Relaxed structures: P63/mmc WSe2(0001) on P63/mmc LiNbO2(0001)

3 cells of WSe2(0001) on 4 of LiNbO2(0001), with [01-10] along [11-20]; the film is strained by +1.4% and +1.4% in the plane and −0.3% along its normal. The learned potential PET-MAD placed the film on the substrate, for up to three pairs of terminations. DFT then relaxed up to 6 Å on each side of the interface, with the rest of the substrate held and the rest of the film rigid, and the same atoms of each slab alone.

The interface (16 Li, 16 Nb, 32 O, 24 Se and 12 W atoms), relaxed in r2SCAN+rVV10:
100
Lattice="-5.7923 0 0 2.8962 -5.0163 0 0 0 60.48" pbc="T T F"
Li -2.852 -4.994 7.561
Li -4.3 -2.486 7.561
O 1.478 -4.165 8.394
O 0.03 -1.656 8.394
O -1.467 -4.193 8.468
O -2.915 -1.685 8.468
Nb -0.01 -3.351 9.719
Nb -1.458 -0.843 9.719
Nb -2.883 -3.339 9.781
Nb -4.331 -0.831 9.781
O -1.431 -4.172 11.093
O 1.436 -4.187 11.057
O -2.88 -1.664 11.093
O -0.012 -1.679 11.057
Li 0.013 -5.011 12.325
Li -1.435 -2.503 12.325
Li 1.448 -2.514 12.332
Li 0 -0.006 12.332
O -2.896 -3.344 13.595
O 0 -3.344 13.595
O -4.344 -0.836 13.595
O -1.448 -0.836 13.595
Nb -1.448 -4.18 14.919
Nb 1.448 -4.18 14.919
Nb -2.896 -1.672 14.919
Nb 0 -1.672 14.919
O -2.896 -3.344 16.243
O 0 -3.344 16.243
O -4.344 -0.836 16.243
O -1.448 -0.836 16.243
Li -1.448 -2.508 17.511
Li 1.448 -2.508 17.511
Li -2.896 0 17.511
Li 0 0 17.511
O -1.448 -4.18 18.779
O 1.448 -4.18 18.779
O -2.896 -1.672 18.779
O 0 -1.672 18.779
Nb -2.896 -3.344 20.102
Nb 0 -3.344 20.102
Nb -4.344 -0.836 20.102
Nb -1.448 -0.836 20.102
O -1.448 -4.18 21.426
O 1.448 -4.18 21.426
O -2.896 -1.672 21.426
O 0 -1.672 21.426
Li 0.008 -5.012 22.702
Li -1.44 -2.506 22.702
Li 1.44 -2.514 22.705
Li -0.009 -0.007 22.705
O -2.907 -3.354 23.954
O 0.009 -3.342 23.976
O -4.356 -0.845 23.954
O -1.438 -0.834 23.973
Nb -1.456 -4.189 25.263
Nb 1.456 -4.179 25.312
Nb -2.904 -1.681 25.259
Nb 0.008 -1.672 25.312
O -2.866 -3.328 26.547
O -4.313 -0.824 26.547
O -0.04 -3.371 26.615
O -1.487 -0.862 26.599
Li -1.473 -2.53 27.606
Li -2.931 -0.024 27.603
Se -1.609 -4.249 29.91
Se 1.293 -2.581 29.884
Se -1.612 -0.904 29.932
W 2.251 -4.231 31.553
W -0.618 -2.586 31.555
W -3.558 -0.922 31.557
Se -1.607 -4.249 33.2
Se 1.29 -2.582 33.219
Se -1.609 -0.907 33.192
Se 2.257 -4.256 36.427
Se -0.64 -2.583 36.427
Se -3.536 -0.911 36.427
W -1.604 -4.256 38.079
W 1.292 -2.584 38.079
W -1.604 -0.912 38.079
Se 2.256 -4.256 39.731
Se -0.64 -2.583 39.731
Se -3.536 -0.911 39.731
Se -1.603 -4.256 42.952
Se 1.293 -2.584 42.952
Se -1.603 -0.912 42.952
W 2.257 -4.256 44.602
W -0.639 -2.584 44.602
W -3.535 -0.912 44.602
Se -1.603 -4.256 46.254
Se 1.294 -2.584 46.254
Se -1.603 -0.912 46.254
Se 2.26 -4.251 49.58
Se -0.636 -2.579 49.58
Se -3.532 -0.907 49.58
W -1.6 -4.252 51.225
W 1.296 -2.579 51.225
W -1.6 -0.907 51.225
Se 2.263 -4.252 52.874
Se -0.634 -2.579 52.874
Se -3.53 -0.907 52.874

The strained slab of P63/mmc WSe2(0001) alone (24 Se and 12 W atoms), relaxed in r2SCAN+rVV10:
36
Lattice="-5.7923 0 0 2.8962 -5.0163 0 0 0 38.4" pbc="T T F"
Se -1.599 -4.293 7.69
Se 1.297 -2.621 7.69
Se -1.599 -0.949 7.69
W 2.262 -4.293 9.339
W -0.634 -2.621 9.339
W -3.53 -0.949 9.339
Se -1.599 -4.293 10.99
Se 1.297 -2.621 10.99
Se -1.599 -0.949 10.99
Se 2.245 -4.3 14.286
Se -0.651 -2.628 14.286
Se -3.548 -0.956 14.286
W -1.616 -4.3 15.938
W 1.28 -2.628 15.938
W -1.616 -0.956 15.938
Se 2.245 -4.3 17.591
Se -0.652 -2.628 17.591
Se -3.548 -0.956 17.591
Se -1.615 -4.301 20.811
Se 1.281 -2.629 20.811
Se -1.615 -0.957 20.811
W 2.246 -4.3 22.462
W -0.651 -2.628 22.462
W -3.547 -0.956 22.462
Se -1.615 -4.301 24.113
Se 1.282 -2.629 24.113
Se -1.615 -0.957 24.113
Se 2.249 -4.296 27.439
Se -0.648 -2.624 27.439
Se -3.544 -0.952 27.439
W -1.612 -4.296 29.084
W 1.284 -2.624 29.084
W -1.612 -0.952 29.084
Se 2.251 -4.296 30.733
Se -0.645 -2.624 30.733
Se -3.542 -0.952 30.733
